Relaxed point defects in SrNi10Sb6 (Pnma)

Each is one defect in a periodic cell, named by the atoms that it adds and removes. Nearby atoms may have rearranged, and its site needn't be the most stable one. Unless it was free, the lattice is the bulk crystal's, which may come from another functional.

One interstitial H atom (HNi40Sb24Sr4), relaxed in r2SCAN with the lattice free:
69
Lattice="0.0093 0.0047 -9.4471 -17.3214 -0.0132 0.0161 17.327 7.1373 -0.0197" pbc="T T T"
Ni 7.418 6.608 -9.36
Ni 7.452 4.024 -9.346
Sb -0.69 5.336 -9.293
Ni -5.19 1.762 -8.9
Sr 4.218 1.839 -8.919
Ni 1.337 4.011 -8.699
Ni 1.356 6.639 -8.698
Sb -9.453 1.733 -8.575
Sb -2.75 1.775 -8.546
Ni 3.69 5.313 -8.007
Sb -6.029 3.71 -7.655
Ni 9.13 5.339 -7.734
Sb 11.257 6.974 -7.66
Ni -1.081 0.086 -7.571
Ni -1.082 3.464 -7.569
Sb 6.123 5.313 -7.606
Ni 1.123 1.757 -7.204
Ni -7.499 1.788 -7.075
Ni -9.755 0.059 -6.61
Ni 7.594 3.449 -6.646
Sb 2.556 3.692 -6.575
Sb -2.535 5.34 -6.605
Sb 2.605 6.975 -6.587
Ni 0.47 5.347 -6.502
Ni 12.365 5.354 -6.207
Sb -11.415 1.755 -5.649
Sb -0.776 1.772 -5.614
Ni -7.279 4.045 -5.547
Ni 10.031 6.664 -5.529
Sr -4.43 1.762 -5.283
Ni 3.461 1.777 -5.312
Ni -1.204 4.05 -4.885
Sb 7.994 5.333 -4.934
Ni -1.203 6.623 -4.88
Sb -7.936 1.8 -4.662
Ni -16.084 0.465 -4.599
Ni 1.229 3.052 -4.593
Sr 4.48 5.279 -4.265
Ni -3.423 5.328 -4.18
Ni 7.345 3.086 -3.991
Ni -9.956 0.466 -3.904
Sb 0.806 5.332 -3.871
Sb 11.461 5.327 -3.848
Ni -12.326 1.743 -3.293
Ni -0.444 1.757 -2.984
Sb -2.566 0.133 -2.909
Sb 2.565 1.762 -2.887
Sb -2.552 3.406 -2.91
Ni -7.559 3.63 -2.865
Ni 9.84 7.05 -2.873
H -9 0.411 -2.57
Ni 7.524 5.345 -2.497
Ni -1.102 5.334 -2.289
Sb -6.083 1.796 -1.868
Sb 6.091 3.398 -1.882
Ni 1.099 3.628 -1.917
Ni 1.114 7.016 -1.919
Sb -11.381 0.065 -1.819
Ni -9.139 1.799 -1.716
Ni -3.661 1.775 -1.468
Sb 2.759 5.312 -0.931
Sb 9.443 5.326 -0.913
Ni -1.339 0.453 -0.785
Ni -1.331 3.081 -0.784
Ni 5.192 5.263 -0.564
Sr -4.206 5.351 -0.58
Ni -7.435 0.47 -0.164
Sb 0.703 1.757 -0.196
Ni -7.439 3.045 -0.135
